Relaxed point defects in B3AsP2 (P3m1)

Each is one defect in a periodic cell, named by the atoms that it adds and removes. Nearby atoms may have rearranged, and its site needn't be the most stable one. Unless it was free, the lattice is the bulk crystal's, which may come from another functional.

One interstitial As atom (As19B54P36, charge +2, atomic moments summing to 0.6 μB), loosely relaxed in r2SCAN:
109
Lattice="9.7515 0 0 4.8757 8.445 0 0 0 16.1731" pbc="T T T"
B 11.377 4.69 0
B 9.75 7.509 0.001
As 3.251 1.878 2.087
As 6.479 1.885 2.077
As 9.743 1.887 2.086
As 4.87 4.673 2.081
As 8.119 4.689 2.086
As 11.376 4.692 2.089
As 6.506 7.497 2.085
As 9.75 7.51 2.09
As 12.992 7.504 2.085
B 1.619 0.936 2.776
B 4.87 0.939 2.826
B 8.108 0.949 2.764
B 3.246 3.751 2.826
B 6.499 3.754 2.822
B 9.749 3.768 2.811
B 4.874 6.556 2.768
B 8.135 6.563 2.813
B 11.371 6.567 2.815
As 1.693 0.983 4.827
As 8.029 1.013 4.808
As 4.884 6.449 4.816
As 4.865 0.941 4.901
As 3.243 3.745 4.901
As 6.503 3.756 4.896
As 9.759 3.814 4.872
As 8.182 6.546 4.875
As 11.34 6.548 4.878
B 9.728 1.922 5.642
B 6.543 7.46 5.646
B 12.972 7.498 5.622
B 3.266 1.884 5.669
B 6.458 1.893 5.664
B 4.868 4.645 5.669
B 8.124 4.691 5.663
B 11.384 4.696 5.666
B 9.758 7.514 5.667
As 4.87 8.42 6.478
P 3.259 1.879 7.629
P 6.484 1.883 7.626
P 4.874 4.669 7.631
P 8.13 4.693 7.63
P 11.377 4.696 7.632
P 9.758 7.505 7.634
P 9.743 2.01 7.694
P 6.619 7.42 7.706
P 12.9 7.439 7.718
B 4.878 0.938 8.289
B 1.663 0.954 8.307
B 8.092 0.967 8.31
B 3.248 3.755 8.29
B 6.512 3.758 8.29
B 9.765 3.829 8.332
B 4.89 6.519 8.313
B 8.215 6.542 8.332
B 11.314 6.539 8.321
P 1.632 0.941 10.287
P 4.878 0.941 10.272
P 8.125 0.945 10.289
P 3.253 3.755 10.273
P 6.507 3.756 10.273
P 9.757 3.774 10.298
P 4.882 6.559 10.292
P 8.149 6.563 10.297
P 11.368 6.565 10.293
B 3.254 1.878 10.926
B 6.496 1.88 10.926
B 9.752 1.881 10.924
B 4.876 4.681 10.928
B 8.126 4.691 10.939
B 11.381 4.691 10.94
B 6.507 7.502 10.924
B 9.754 7.512 10.94
B 13.001 7.504 10.923
P 3.25 1.877 12.907
P 6.5 1.878 12.907
P 9.751 1.878 12.908
P 4.876 4.689 12.908
P 8.124 4.691 12.913
P 11.38 4.691 12.914
P 6.502 7.505 12.908
P 9.753 7.51 12.914
P 13.002 7.506 12.908
B 1.628 0.94 13.555
B 4.878 0.943 13.556
B 8.128 0.942 13.555
B 3.254 3.754 13.557
B 6.504 3.756 13.556
B 9.754 3.757 13.558
B 4.879 6.569 13.555
B 8.13 6.571 13.558
B 11.38 6.571 13.559
P 1.625 0.939 15.538
P 4.874 0.942 15.535
P 8.125 0.941 15.539
P 3.251 3.753 15.536
P 6.499 3.754 15.535
P 9.753 3.756 15.538
P 4.876 6.568 15.539
P 8.128 6.57 15.538
P 11.377 6.57 15.539
B 3.248 1.875 16.17
B 6.491 1.878 16.165
B 9.748 1.878 16.17
B 4.872 4.684 16.167
B 8.121 4.69 16.171
B 6.5 7.503 16.17
B 12.998 7.505 16.17

One interstitial As atom (As19B54P36, charge -2, atomic moments summing to 0.4 μB), loosely relaxed in r2SCAN:
109
Lattice="9.7515 0 0 4.8757 8.445 0 0 0 16.1731" pbc="T T T"
B 4.853 4.635 0.011
B 11.397 4.637 0.004
B 8.126 4.695 0.019
B 13.002 7.473 0.014
B 6.556 1.852 0.081
B 9.682 1.853 0.089
B 6.464 7.444 0.063
B 9.783 7.467 0.057
As 3.251 1.87 2.084
As 4.866 4.663 2.12
As 8.129 4.687 2.122
As 11.395 4.665 2.116
As 6.499 7.488 2.144
As 9.759 7.496 2.141
As 13.007 7.495 2.119
As 6.51 1.866 2.156
As 9.742 1.865 2.158
B 11.386 6.551 2.847
B 1.638 0.936 2.859
B 4.868 0.94 2.862
B 8.128 0.925 2.879
B 3.256 3.725 2.872
B 9.756 3.75 2.852
B 6.508 3.75 2.857
B 4.876 6.547 2.85
B 8.133 6.56 2.862
As 1.63 0.939 4.928
As 4.884 0.943 4.929
As 8.13 0.938 4.939
As 3.258 3.76 4.93
As 6.514 3.759 4.929
As 9.756 3.758 4.922
As 4.881 6.568 4.919
As 8.135 6.571 4.93
As 11.382 6.571 4.919
B 3.255 1.879 5.667
B 6.505 1.881 5.678
B 9.754 1.881 5.672
B 4.888 4.697 5.66
B 8.135 4.697 5.677
B 11.375 4.699 5.661
B 6.505 7.504 5.667
B 9.757 7.511 5.674
B 13.006 7.504 5.669
P 3.253 1.895 7.624
P 6.505 1.886 7.637
P 9.753 1.884 7.63
P 4.892 4.715 7.612
P 8.135 4.7 7.642
P 11.372 4.716 7.613
P 6.507 7.513 7.625
P 9.754 7.523 7.637
P 13.007 7.517 7.627
B 3.257 3.812 8.223
B 1.624 0.941 8.269
B 8.133 0.948 8.293
B 4.885 0.956 8.3
B 6.512 3.766 8.293
B 9.764 3.764 8.299
B 4.886 6.588 8.284
B 8.135 6.583 8.305
B 11.382 6.593 8.283
P 1.638 0.95 10.239
P 3.276 3.837 10.167
P 8.14 0.949 10.277
P 4.893 0.973 10.293
P 6.522 3.767 10.276
P 9.769 3.763 10.29
P 4.893 6.595 10.265
P 8.138 6.583 10.3
P 11.382 6.603 10.263
B 3.26 1.973 10.743
B 6.519 1.887 10.938
B 9.771 1.875 10.937
B 4.9 4.716 10.9
B 8.141 4.695 10.945
B 11.381 4.729 10.917
B 6.504 7.516 10.941
B 9.763 7.526 10.946
B 13.009 7.514 10.932
P 2.654 2.535 12.425
P 6.534 1.864 12.917
P 9.756 1.854 12.918
P 4.887 4.698 12.877
P 8.132 4.669 12.937
P 11.374 4.788 12.91
P 6.414 7.386 12.929
P 9.831 7.446 12.923
P 13.003 7.502 12.924
B 3.265 3.979 13.49
B 8.135 0.959 13.566
B 6.495 3.736 13.571
B 9.78 3.747 13.578
B 4.847 6.492 13.553
B 8.131 6.568 13.571
B 11.395 6.569 13.566
B 1.198 0.607 13.743
B 5.212 0.74 13.666
As 3.246 1.037 13.737
P 3.257 3.713 15.447
P 4.866 6.507 15.548
P 11.386 6.529 15.548
P 1.437 0.845 15.627
P 5.045 0.866 15.604
P 8.127 0.924 15.566
P 6.506 3.731 15.565
P 9.751 3.728 15.568
P 8.129 6.588 15.559
B 3.228 1.746 15.686

One interstitial B atom (As18B55P36, charge +3), loosely relaxed in r2SCAN:
109
Lattice="9.7515 0 0 4.8757 8.445 0 0 0 16.1731" pbc="T T T"
B 6.482 1.869 0.021
B 9.755 1.871 0.01
B 4.88 4.704 0
B 8.122 4.677 0.002
B 13.004 7.505 0.006
As 3.24 2.084 1.995
As 6.453 1.878 2.132
As 9.746 1.896 2.116
As 8.113 4.649 2.091
As 11.346 4.743 2.082
As 4.902 4.77 2.088
As 6.539 7.516 2.085
As 9.73 7.466 2.084
As 13.009 7.524 2.097
B 3.253 3.898 2.827
B 8.114 6.522 2.831
B 11.375 6.609 2.846
B 1.667 0.947 2.868
B 4.746 0.866 2.941
B 8.096 0.948 2.853
B 6.46 3.748 2.857
B 9.751 3.764 2.851
B 4.89 6.633 2.856
B 3.24 1.126 3.798
As 8.148 0.934 4.92
As 3.231 3.785 4.885
As 6.506 3.784 4.915
As 9.747 3.777 4.911
As 4.852 6.545 4.92
As 8.13 6.573 4.898
As 11.39 6.564 4.912
As 1.54 0.843 5.004
As 5.019 0.895 5.042
B 3.278 1.846 5.566
B 6.58 1.938 5.701
B 9.724 1.932 5.683
B 4.875 4.667 5.671
B 8.132 4.706 5.671
B 11.367 4.69 5.671
B 6.494 7.418 5.692
B 9.759 7.463 5.692
B 13.004 7.509 5.675
P 3.261 1.853 7.609
P 9.759 1.883 7.642
P 4.88 4.68 7.628
P 8.131 4.687 7.632
P 11.38 4.686 7.628
P 6.504 7.475 7.647
P 9.761 7.48 7.647
P 13.008 7.501 7.634
P 6.52 1.881 7.653
B 1.632 0.921 8.262
B 4.888 0.925 8.265
B 8.136 0.93 8.285
B 3.255 3.744 8.256
B 6.507 3.754 8.289
B 9.76 3.756 8.286
B 4.876 6.557 8.286
B 8.135 6.554 8.292
B 11.392 6.559 8.286
P 1.633 0.93 10.256
P 4.879 0.933 10.258
P 8.134 0.933 10.266
P 3.254 3.739 10.253
P 6.507 3.75 10.269
P 9.757 3.75 10.267
P 4.878 6.56 10.266
P 8.132 6.56 10.27
P 11.385 6.561 10.266
B 3.253 1.866 10.904
B 6.503 1.869 10.91
B 9.755 1.87 10.909
B 4.875 4.681 10.908
B 8.128 4.683 10.918
B 11.38 4.681 10.908
B 6.503 7.496 10.908
B 9.754 7.497 10.908
B 13.005 7.499 10.915
P 3.25 1.87 12.889
P 6.5 1.87 12.895
P 9.75 1.871 12.894
P 4.875 4.687 12.894
P 8.124 4.682 12.901
P 11.376 4.685 12.894
P 6.502 7.499 12.892
P 9.752 7.497 12.892
P 13.003 7.503 12.898
B 1.627 0.934 13.535
B 4.878 0.931 13.536
B 9.754 3.747 13.548
B 3.253 3.752 13.536
B 4.879 6.569 13.545
B 8.129 6.563 13.545
B 11.381 6.567 13.544
B 8.127 0.938 13.555
B 6.498 3.745 13.552
P 1.614 0.927 15.52
P 4.886 0.923 15.521
P 3.251 3.778 15.524
P 6.495 3.751 15.54
P 9.752 3.751 15.534
P 4.877 6.575 15.529
P 8.127 6.559 15.53
P 11.382 6.574 15.527
P 8.124 0.939 15.551
B 3.249 1.868 16.073
B 11.366 4.699 16.169
B 6.507 7.502 16.169
B 9.75 7.497 16.168

One interstitial B atom (As18B55P36, charge +2, atomic moments summing to 0.6 μB), loosely relaxed in r2SCAN:
109
Lattice="9.7515 0 0 4.8757 8.445 0 0 0 16.1731" pbc="T T T"
B 6.491 1.875 0.017
B 9.759 1.876 0.017
B 4.879 4.697 0.003
B 8.124 4.681 0.006
B 11.369 4.697 0.002
B 6.502 7.498 0.001
B 9.75 7.496 0
B 13.003 7.508 0.01
As 3.257 2.048 2.026
As 6.483 1.891 2.124
As 9.768 1.894 2.123
As 4.893 4.741 2.093
As 8.121 4.668 2.099
As 11.353 4.739 2.093
As 6.519 7.492 2.094
As 9.736 7.483 2.09
As 13.004 7.526 2.104
B 8.128 0.951 2.849
B 6.486 3.762 2.844
B 9.76 3.767 2.844
B 3.25 3.87 2.837
B 8.127 6.54 2.828
B 4.881 6.605 2.842
B 11.381 6.604 2.843
B 1.682 0.901 2.89
B 4.823 0.891 2.894
B 3.259 1.013 3.778
As 8.132 0.943 4.921
As 3.247 3.791 4.899
As 6.505 3.784 4.911
As 9.747 3.779 4.91
As 4.869 6.564 4.914
As 8.131 6.575 4.901
As 11.396 6.564 4.915
As 1.527 0.886 5.001
As 4.989 0.885 5.008
B 3.255 1.868 5.556
B 6.552 1.936 5.688
B 9.704 1.934 5.689
B 4.875 4.69 5.663
B 8.125 4.707 5.664
B 11.369 4.692 5.665
B 6.5 7.454 5.683
B 9.76 7.457 5.686
B 13.007 7.512 5.668
P 3.251 1.847 7.599
P 6.509 1.88 7.642
P 9.742 1.881 7.643
P 4.873 4.685 7.622
P 8.124 4.688 7.628
P 11.376 4.686 7.624
P 6.498 7.482 7.64
P 9.756 7.482 7.642
P 13.002 7.502 7.629
B 1.625 0.925 8.263
B 4.881 0.926 8.264
B 8.128 0.932 8.286
B 3.253 3.742 8.252
B 6.501 3.757 8.283
B 9.754 3.757 8.283
B 4.872 6.56 8.283
B 8.129 6.557 8.289
B 11.387 6.561 8.285
P 1.629 0.933 10.257
P 4.876 0.934 10.257
P 8.129 0.934 10.267
P 3.252 3.739 10.25
P 6.503 3.752 10.264
P 9.752 3.752 10.265
P 4.876 6.562 10.264
P 8.129 6.561 10.268
P 11.382 6.562 10.266
B 3.249 1.867 10.907
B 6.499 1.871 10.911
B 9.751 1.871 10.912
B 4.872 4.682 10.908
B 8.125 4.684 10.918
B 11.377 4.682 10.909
B 6.5 7.498 10.91
B 9.751 7.498 10.91
B 13.002 7.5 10.917
P 3.25 1.869 12.893
P 6.5 1.871 12.897
P 9.75 1.872 12.898
P 4.874 4.686 12.895
P 8.124 4.684 12.9
P 11.377 4.687 12.896
P 6.501 7.5 12.894
P 9.752 7.499 12.895
P 13.001 7.504 12.899
B 1.627 0.934 13.543
B 4.879 0.933 13.543
B 3.253 3.75 13.542
B 4.877 6.568 13.548
B 8.129 6.564 13.549
B 11.381 6.567 13.549
B 8.128 0.938 13.558
B 6.5 3.748 13.551
B 9.755 3.749 13.55
P 1.617 0.925 15.53
P 4.89 0.924 15.53
P 3.252 3.77 15.532
P 6.5 3.752 15.539
P 9.754 3.752 15.538
P 4.877 6.572 15.533
P 8.128 6.561 15.534
P 11.382 6.572 15.534
P 8.129 0.941 15.553
B 3.251 1.861 16.097

P in place of one B atom (As18B53P37, charge +2), loosely relaxed in r2SCAN:
108
Lattice="9.7515 0 0 4.8757 8.445 0 0 0 16.1731" pbc="T T T"
B 3.249 1.875 0.011
B 6.499 1.876 0.011
B 9.75 1.875 0.011
B 4.876 4.688 0.011
B 8.123 4.688 0.011
B 11.375 4.692 0.011
B 6.5 7.504 0.011
B 9.751 7.504 0.01
B 13 7.504 0.01
As 3.25 1.876 2.106
As 6.5 1.877 2.102
As 9.75 1.876 2.105
As 4.877 4.689 2.102
As 8.124 4.689 2.101
As 11.377 4.694 2.102
As 6.501 7.505 2.105
As 9.754 7.504 2.101
As 13.002 7.505 2.101
B 1.626 0.938 2.829
B 4.878 0.937 2.819
B 8.127 0.938 2.82
B 3.251 3.756 2.82
B 6.502 3.753 2.827
B 9.753 3.756 2.818
B 4.877 6.568 2.82
B 8.13 6.568 2.818
B 11.38 6.57 2.827
As 1.627 0.939 4.907
As 4.887 0.931 4.886
As 8.118 0.933 4.886
As 3.25 3.766 4.886
As 6.499 3.751 4.897
As 9.754 3.766 4.885
As 4.867 6.563 4.887
As 8.138 6.562 4.885
As 11.379 6.57 4.898
B 3.263 1.883 5.612
B 6.5 1.874 5.641
B 9.739 1.886 5.612
B 4.874 4.69 5.641
B 8.124 4.688 5.638
B 11.375 4.692 5.641
B 6.503 7.489 5.611
B 9.75 7.504 5.64
B 13.004 7.506 5.641
P 6.496 1.877 7.607
P 3.383 1.955 7.552
P 9.608 1.969 7.554
P 4.875 4.684 7.606
P 8.118 4.685 7.603
P 11.377 4.702 7.602
P 6.508 7.331 7.554
P 9.759 7.502 7.601
P 13.002 7.506 7.602
P 1.617 0.931 8.285
B 4.9 0.927 8.285
B 8.1 0.934 8.285
B 3.251 3.782 8.286
B 6.5 3.751 8.28
B 9.755 3.789 8.289
B 4.858 6.547 8.286
B 8.158 6.552 8.289
B 11.384 6.574 8.279
P 4.884 0.936 10.27
P 8.121 0.939 10.27
P 3.253 3.762 10.271
P 6.502 3.753 10.265
P 9.752 3.764 10.273
P 4.873 6.562 10.271
P 8.136 6.563 10.273
P 11.381 6.571 10.264
P 1.626 0.938 10.45
B 3.276 1.89 10.942
B 6.499 1.878 10.926
B 9.722 1.893 10.943
B 4.878 4.687 10.927
B 8.12 4.687 10.927
B 11.376 4.694 10.924
B 6.502 7.47 10.943
B 9.754 7.503 10.923
B 13.001 7.505 10.922
P 3.257 1.88 12.93
P 6.5 1.875 12.912
P 9.742 1.882 12.93
P 4.875 4.69 12.912
P 8.125 4.689 12.912
P 11.376 4.693 12.91
P 6.501 7.494 12.93
P 9.753 7.505 12.91
P 13.001 7.506 12.909
B 1.627 0.939 13.567
B 4.882 0.937 13.566
B 8.124 0.937 13.567
B 3.252 3.76 13.567
B 6.503 3.754 13.561
B 9.754 3.761 13.566
B 4.874 6.567 13.566
B 8.134 6.566 13.566
B 11.38 6.57 13.561
P 6.502 3.754 15.546
P 11.379 6.569 15.547
P 1.627 0.939 15.554
P 4.879 0.938 15.551
P 8.126 0.938 15.552
P 3.252 3.756 15.552
P 9.753 3.757 15.551
P 4.876 6.568 15.552
P 8.13 6.568 15.55

P in place of one B atom (As18B53P37, charge +1, atomic moments summing to 0.4 μB), loosely relaxed in r2SCAN:
108
Lattice="9.7515 0 0 4.8757 8.445 0 0 0 16.1731" pbc="T T T"
B 3.248 1.873 0.016
B 6.499 1.875 0.011
B 9.751 1.873 0.018
B 4.875 4.689 0.012
B 8.124 4.689 0.015
B 11.375 4.69 0.012
B 6.499 7.506 0.017
B 9.751 7.503 0.011
B 13 7.503 0.011
As 3.249 1.874 2.114
As 6.501 1.876 2.103
As 9.754 1.873 2.117
As 4.877 4.689 2.104
As 8.124 4.689 2.108
As 11.376 4.69 2.105
As 6.501 7.511 2.116
As 9.753 7.503 2.104
As 13 7.504 2.103
B 4.881 0.936 2.823
B 8.125 0.936 2.825
B 3.253 3.756 2.825
B 6.502 3.752 2.832
B 9.753 3.755 2.829
B 4.876 6.568 2.825
B 8.129 6.568 2.827
B 11.379 6.567 2.831
B 1.628 0.941 2.858
As 4.889 0.93 4.889
As 8.115 0.931 4.892
As 6.499 3.747 4.905
As 3.256 3.761 4.892
As 9.748 3.759 4.898
As 4.869 6.563 4.892
As 8.134 6.563 4.896
As 11.378 6.562 4.905
As 1.626 0.947 4.952
B 3.287 1.888 5.632
B 6.498 1.869 5.648
B 9.718 1.883 5.635
B 4.874 4.69 5.646
B 8.121 4.689 5.646
B 11.376 4.681 5.645
B 6.498 7.486 5.627
B 9.752 7.503 5.644
B 13 7.503 5.644
P 6.496 1.87 7.612
P 9.541 1.95 7.571
P 3.501 1.984 7.552
P 4.876 4.692 7.612
P 8.117 4.691 7.612
P 11.38 4.674 7.608
P 6.493 7.357 7.57
P 9.76 7.505 7.607
P 12.994 7.503 7.607
P 1.601 0.974 8.227
B 4.931 0.93 8.281
B 8.08 0.935 8.282
B 3.274 3.783 8.28
B 6.5 3.751 8.278
B 9.741 3.775 8.283
B 4.865 6.556 8.28
B 8.146 6.563 8.283
B 11.38 6.558 8.268
P 4.888 0.94 10.259
P 8.118 0.943 10.259
P 3.258 3.76 10.26
P 6.503 3.753 10.262
P 9.749 3.761 10.266
P 4.876 6.567 10.261
P 8.132 6.567 10.266
P 11.381 6.568 10.254
P 1.619 0.939 10.393
B 3.273 1.885 10.921
B 6.498 1.877 10.923
B 9.723 1.887 10.931
B 4.877 4.689 10.922
B 8.12 4.689 10.924
B 11.378 4.69 10.915
B 6.5 7.482 10.933
B 9.755 7.506 10.915
B 13 7.507 10.913
P 3.256 1.878 12.914
P 6.499 1.876 12.907
P 9.742 1.879 12.919
P 4.876 4.689 12.906
P 8.124 4.69 12.909
P 11.376 4.69 12.903
P 6.5 7.496 12.92
P 9.752 7.504 12.903
P 13.001 7.505 12.901
B 1.627 0.939 13.561
B 4.881 0.937 13.562
B 8.124 0.937 13.564
B 3.253 3.758 13.562
B 6.502 3.754 13.562
B 9.753 3.759 13.564
B 4.874 6.567 13.563
B 8.132 6.568 13.564
B 11.38 6.569 13.557
P 4.878 0.938 15.549
P 3.252 3.754 15.549
P 6.503 3.754 15.547
P 4.877 6.568 15.55
P 11.379 6.568 15.544
P 1.627 0.939 15.551
P 8.128 0.938 15.55
P 9.753 3.754 15.551
P 8.128 6.568 15.551

As in place of one B atom (As19B53P36, charge +2), loosely relaxed in r2SCAN:
108
Lattice="9.7515 0 0 4.8757 8.445 0 0 0 16.1731" pbc="T T T"
B 3.249 1.875 0.012
B 6.499 1.876 0.012
B 9.75 1.875 0.011
B 4.876 4.688 0.012
B 8.123 4.688 0.012
B 11.376 4.693 0.012
B 6.5 7.504 0.011
B 9.753 7.503 0.012
B 12.999 7.504 0.012
As 3.25 1.875 2.106
As 6.5 1.878 2.1
As 9.75 1.876 2.105
As 4.878 4.688 2.1
As 8.122 4.688 2.099
As 11.376 4.695 2.1
As 6.501 7.505 2.104
As 9.755 7.503 2.101
As 13.001 7.505 2.101
B 1.626 0.938 2.832
B 4.88 0.937 2.816
B 8.125 0.939 2.816
B 3.251 3.757 2.815
B 6.502 3.753 2.829
B 9.752 3.758 2.814
B 4.876 6.566 2.815
B 8.131 6.566 2.814
B 11.38 6.57 2.828
As 1.626 0.938 4.914
As 4.889 0.93 4.88
As 8.115 0.932 4.879
As 3.25 3.769 4.879
As 6.5 3.751 4.9
As 9.753 3.77 4.876
As 4.865 6.56 4.878
As 8.141 6.56 4.876
As 11.379 6.57 4.898
B 3.269 1.888 5.6
B 6.499 1.872 5.641
B 9.73 1.892 5.599
B 4.872 4.69 5.64
B 8.125 4.69 5.637
B 11.375 4.691 5.639
B 6.503 7.477 5.599
B 9.75 7.504 5.639
B 13.005 7.507 5.638
P 3.424 1.979 7.532
P 9.559 2.001 7.531
P 6.511 7.271 7.531
P 6.495 1.874 7.609
P 4.872 4.684 7.608
P 8.12 4.686 7.605
P 11.378 4.701 7.6
P 9.758 7.504 7.6
P 13.007 7.509 7.599
As 1.611 0.927 8.289
B 4.907 0.932 8.281
B 8.091 0.941 8.282
B 3.257 3.785 8.282
B 6.499 3.751 8.28
B 9.75 3.794 8.287
B 4.859 6.536 8.283
B 8.16 6.545 8.287
B 11.386 6.576 8.277
P 4.883 0.937 10.27
P 8.122 0.941 10.27
P 3.253 3.761 10.27
P 6.502 3.753 10.266
P 9.752 3.764 10.273
P 4.875 6.562 10.271
P 8.136 6.563 10.273
P 11.382 6.572 10.263
P 1.627 0.938 10.516
B 6.499 1.879 10.928
B 4.878 4.686 10.928
B 8.121 4.687 10.929
B 11.376 4.695 10.922
B 9.754 7.504 10.922
B 13.002 7.505 10.92
B 3.279 1.893 10.956
B 9.72 1.896 10.957
B 6.502 7.467 10.957
P 3.263 1.883 12.939
P 6.5 1.875 12.914
P 9.736 1.885 12.939
P 4.875 4.69 12.914
P 8.125 4.689 12.915
P 11.377 4.692 12.91
P 6.501 7.488 12.939
P 9.752 7.505 12.91
P 13.002 7.506 12.909
B 1.627 0.939 13.57
B 4.884 0.936 13.571
B 8.123 0.937 13.571
B 3.253 3.762 13.571
B 6.503 3.754 13.564
B 9.754 3.763 13.571
B 4.873 6.565 13.571
B 8.135 6.565 13.571
B 11.38 6.57 13.56
P 6.502 3.753 15.547
P 11.38 6.57 15.546
P 1.627 0.939 15.555
P 4.881 0.937 15.554
P 8.125 0.937 15.554
P 3.252 3.758 15.553
P 9.754 3.759 15.553
P 4.874 6.567 15.553
P 8.132 6.567 15.553

As in place of one B atom (As19B53P36, charge +1, atomic moments summing to 0.4 μB), loosely relaxed in r2SCAN:
108
Lattice="9.7515 0 0 4.8757 8.445 0 0 0 16.1731" pbc="T T T"
B 3.248 1.873 0.017
B 6.499 1.876 0.012
B 9.752 1.873 0.019
B 4.876 4.688 0.013
B 8.123 4.688 0.015
B 11.375 4.693 0.012
B 6.5 7.506 0.019
B 9.753 7.502 0.011
B 12.998 7.503 0.011
As 3.249 1.874 2.115
As 6.501 1.878 2.1
As 9.755 1.873 2.116
As 4.878 4.689 2.102
As 8.124 4.689 2.104
As 11.377 4.694 2.101
As 6.501 7.51 2.116
As 9.755 7.502 2.1
As 13 7.504 2.1
B 4.882 0.935 2.818
B 8.124 0.937 2.819
B 3.252 3.759 2.819
B 6.502 3.753 2.833
B 9.754 3.758 2.821
B 4.874 6.567 2.82
B 8.132 6.567 2.821
B 11.38 6.569 2.831
B 1.628 0.94 2.86
As 4.891 0.932 4.881
As 8.111 0.931 4.882
As 6.499 3.749 4.906
As 3.256 3.767 4.882
As 9.749 3.766 4.885
As 4.866 6.56 4.884
As 8.137 6.561 4.886
As 11.378 6.567 4.905
As 1.626 0.942 4.956
B 3.292 1.896 5.613
B 6.499 1.869 5.647
B 9.709 1.893 5.615
B 4.873 4.691 5.647
B 8.124 4.69 5.644
B 11.377 4.685 5.641
B 6.499 7.468 5.617
B 9.749 7.506 5.641
B 13.003 7.505 5.642
P 3.532 2.024 7.521
P 9.493 2.004 7.533
P 6.496 7.26 7.544
P 6.496 1.868 7.615
P 4.869 4.692 7.616
P 8.127 4.693 7.613
P 11.38 4.683 7.605
P 9.755 7.509 7.605
P 13 7.505 7.606
As 1.617 0.959 8.228
B 4.925 0.935 8.279
B 8.082 0.94 8.28
B 3.272 3.792 8.279
B 6.501 3.752 8.277
B 9.742 3.788 8.283
B 4.861 6.538 8.281
B 8.152 6.547 8.283
B 11.38 6.566 8.264
P 4.883 0.941 10.261
P 8.121 0.944 10.262
P 3.256 3.756 10.262
P 6.502 3.753 10.263
P 9.75 3.758 10.268
P 4.879 6.562 10.264
P 8.131 6.564 10.269
P 11.381 6.569 10.252
P 1.619 0.931 10.472
B 3.271 1.885 10.941
B 6.498 1.876 10.924
B 9.722 1.889 10.95
B 4.876 4.686 10.924
B 8.122 4.687 10.927
B 11.377 4.692 10.914
B 9.754 7.505 10.914
B 13.002 7.506 10.912
B 6.5 7.471 10.953
P 3.261 1.881 12.927
P 6.499 1.876 12.909
P 9.736 1.883 12.932
P 4.875 4.688 12.909
P 8.124 4.689 12.911
P 11.376 4.69 12.904
P 6.5 7.487 12.934
P 9.751 7.505 12.904
P 13.002 7.506 12.902
B 1.626 0.938 13.565
B 4.883 0.937 13.568
B 8.121 0.937 13.569
B 3.253 3.76 13.568
B 6.502 3.753 13.563
B 9.753 3.761 13.57
B 4.872 6.564 13.57
B 8.134 6.565 13.571
B 11.38 6.57 13.555
P 6.503 3.754 15.547
P 11.379 6.569 15.542
P 1.627 0.939 15.553
P 4.879 0.937 15.552
P 8.126 0.938 15.553
P 3.252 3.756 15.552
P 9.753 3.756 15.554
P 4.876 6.568 15.553
P 8.13 6.568 15.554

B in place of one P atom (As18B55P35, charge -1, atomic moments summing to 0.7 μB), loosely relaxed in r2SCAN:
108
Lattice="9.7515 0 0 4.8757 8.445 0 0 0 16.1731" pbc="T T T"
B 6.506 1.876 0.007
B 4.874 4.701 0.006
B 8.136 4.7 0.002
B 11.375 4.693 0.004
B 9.75 7.508 0.005
B 13.008 7.512 0.003
As 3.239 1.874 2.063
As 6.505 1.881 2.097
As 9.774 1.875 2.062
As 4.878 4.696 2.097
As 8.132 4.697 2.096
As 11.379 4.695 2.099
As 6.508 7.53 2.062
As 9.753 7.51 2.099
As 13.009 7.511 2.097
B 4.865 0.941 2.829
B 8.135 0.942 2.829
B 3.246 3.744 2.83
B 9.751 3.743 2.829
B 6.501 3.756 2.832
B 4.884 6.575 2.83
B 8.116 6.575 2.83
B 11.378 6.57 2.836
B 1.62 0.935 2.853
As 1.622 0.937 4.91
As 4.87 0.939 4.902
As 8.125 0.94 4.901
As 3.246 3.75 4.903
As 6.497 3.753 4.904
As 9.748 3.751 4.901
As 4.876 6.569 4.903
As 8.122 6.569 4.902
As 11.374 6.569 4.906
B 3.249 1.877 5.657
B 6.498 1.876 5.651
B 9.749 1.878 5.656
B 4.872 4.692 5.651
B 8.124 4.692 5.651
B 11.373 4.691 5.651
B 6.5 7.506 5.658
B 9.748 7.507 5.652
B 13.001 7.508 5.65
P 3.247 1.877 7.622
P 6.498 1.876 7.619
P 9.749 1.877 7.62
P 4.872 4.692 7.619
P 8.124 4.692 7.618
P 11.374 4.691 7.618
P 6.498 7.507 7.622
P 9.748 7.508 7.619
P 13.001 7.508 7.617
B 1.625 0.941 8.282
B 4.876 0.941 8.28
B 8.127 0.941 8.279
B 3.25 3.756 8.28
B 6.501 3.756 8.276
B 9.752 3.756 8.278
B 4.876 6.571 8.28
B 8.126 6.571 8.279
B 11.377 6.571 8.274
P 1.625 0.939 10.271
P 4.872 0.942 10.269
P 8.128 0.942 10.268
P 3.251 3.751 10.269
P 6.5 3.755 10.265
P 9.75 3.752 10.267
P 4.878 6.571 10.269
P 8.123 6.571 10.267
P 11.376 6.57 10.262
B 3.245 1.874 10.937
B 6.497 1.875 10.923
B 9.75 1.875 10.934
B 4.872 4.69 10.923
B 8.123 4.691 10.921
B 11.373 4.691 10.919
B 6.498 7.507 10.934
B 9.748 7.506 10.92
B 12.998 7.506 10.919
P 3.22 1.861 12.932
P 6.497 1.873 12.911
P 9.774 1.862 12.927
P 4.869 4.692 12.911
P 8.125 4.693 12.909
P 11.372 4.688 12.906
P 6.498 7.534 12.927
P 9.745 7.506 12.907
P 13.001 7.507 12.905
B 4.867 0.939 13.563
B 8.13 0.939 13.561
B 3.246 3.749 13.563
B 9.749 3.749 13.561
B 6.499 3.754 13.56
B 4.877 6.573 13.563
B 8.12 6.572 13.562
B 11.376 6.569 13.557
B 1.619 0.935 13.698
B 1.611 0.928 15.519
P 4.838 0.938 15.544
P 8.165 0.942 15.543
P 3.232 3.726 15.545
P 9.759 3.726 15.545
P 6.502 3.756 15.545
P 4.898 6.601 15.545
P 8.104 6.592 15.546
P 11.378 6.571 15.541
B 3.139 1.819 16.143
B 9.889 1.823 16.131
B 6.517 7.658 16.129
